Relaxed surfaces of Bi2WO6 (Aea2)

Miller indices refer to the conventional cell with roughly a = 5.5 Å, b = 16.6 Å, c = 5.5 Å. A slab's termination, or an adsorbate's site, needn't be the most stable one. Unless it was free, the lattice is the bulk crystal's, which may come from another functional.

A (131) slab (16 Bi, 48 O and 8 W atoms), relaxed in r2SCAN with the first 29 atoms held:
72
Lattice="7.7888 0 0 1.9259 10.1311 0 0 0 27.0735" pbc="T T F"
O 3.977 9.394 11.25
Bi 2 7.855 11.531
O 4.202 0.693 11.706
Bi 7.848 4.657 11.657
Bi 5.703 7.745 11.687
W 2.062 1.053 11.789
W 5.956 1.053 11.789
Bi 3.763 4.546 11.813
O 0.307 1.251 12.1
O 6.011 5.599 12.54
O 1.994 5.514 12.63
O 2.654 2.508 12.801
O 5.946 2.16 13.295
O 8.03 9.671 13.34
O 2.21 0.098 13.734
O 4.594 7.497 13.938
O 4.071 4.462 14.12
O 7.843 4.406 14.231
O 7.886 7.149 14.432
Bi 5.908 5.61 14.713
Bi 3.968 2.411 14.839
Bi 1.823 5.499 14.869
O 2.247 8.579 14.888
Bi 7.672 2.301 14.995
W 4.002 8.939 14.971
W 7.896 8.939 14.971
O 6.142 9.137 15.282
O 2.131 3.354 15.722
O 5.903 3.268 15.812
O 5.844 2.147 7.366
O 2.316 1.966 7.482
O 2.016 4.831 7.508
O 7.884 8.997 7.752
O 3.857 9.205 7.952
O 5.993 5.02 8.377
Bi 3.418 0.454 8.473
Bi 7.734 6.995 8.545
W 1.925 3.468 8.575
Bi 4.011 7.067 8.575
Bi 9.467 10.007 8.587
O 7.902 3.205 8.739
W 5.83 3.261 8.7
O 4.016 3.335 8.933
O 5.877 7.841 9.301
O 2.05 7.904 9.302
O 2.193 1.598 10.017
O 2.024 4.33 10.212
O 6.027 2.375 10.416
O 8.537 9.789 10.631
O 3.934 6.69 10.8
O 7.931 6.687 10.757
O 6.581 0.406 15.785
O 4.164 7.332 16.287
O 4.028 10.003 16.472
O 8.545 5.308 16.75
O 8.137 8.143 16.726
O 7.834 2.337 17.249
O 3.958 2.158 17.298
O 6.134 6.383 17.73
Bi 1.731 3.739 17.965
W 3.989 6.829 18.043
Bi 7.652 0.252 18.114
Bi 5.732 3.162 18.056
W 7.858 6.777 18.196
O 2.236 7.124 18.204
Bi 3.487 0.23 18.282
O 3.889 5.008 18.292
O 5.975 1.22 18.932
O 1.744 1.086 19.006
O 8.247 5.31 19.22
O 4.574 8.036 19.174
O 7.681 8.037 19.371

A (111) slab (12 Bi, 36 O and 6 W atoms), relaxed in r2SCAN with the first 18 atoms held:
54
Lattice="7.7888 0 0 -1.9543 8.5034 0 0 0 25.3012" pbc="T T F"
O 4.15 8.099 11.161
O 2.21 0.261 11.317
Bi 3.968 2.819 11.477
Bi -0.117 2.775 11.663
O 2.131 4.024 11.943
O 5.903 3.978 12.058
O 0.714 6.307 12.529
W 0.122 8.03 12.947
W 4.016 8.03 12.947
O -1.633 7.665 13.006
O 4.006 6.168 13.118
O 2.262 8.33 13.162
O 6.562 1.255 13.341
O 0.191 3.56 13.834
O 2.066 1.116 13.93
O 3.963 3.55 13.958
Bi 2.028 4.846 13.954
Bi 5.732 4.802 14.14
O 2.236 0.679 7.357
O 5.928 1.22 7.494
Bi 3.609 3.587 8.08
O 5.998 4.772 8.137
Bi -0.141 3.507 8.182
O 1.802 4.682 8.177
O 4.571 7.235 8.686
W 2.094 0.406 9.046
W 5.93 0.45 9.049
O 0.044 7.052 9.244
O 4.168 0.074 9.284
O 0.321 0.77 9.299
O 2.699 2.231 9.505
Bi 5.802 5.961 9.924
O 6.002 2.109 10.014
O 3.984 4.497 9.964
O 0.065 4.388 10.122
Bi 1.762 5.746 10.336
O 0.355 7.025 14.87
O 4.034 8.044 15.198
Bi 0.105 1.898 15.317
Bi 3.879 1.95 15.588
O 6.004 3.103 15.78
O 2.006 3.191 15.81
O 4.984 5.444 16.627
O 2.393 6.199 16.607
W 0.113 7.178 16.646
W 4.03 7.013 16.691
O -1.561 7.745 16.708
O 2.96 0.064 17.238
O 0.017 5.559 17.524
O 0.133 2.721 17.606
O 3.952 2.904 17.554
Bi 5.973 3.808 17.828
Bi 1.88 3.94 17.786
O 3.965 7.879 18.172
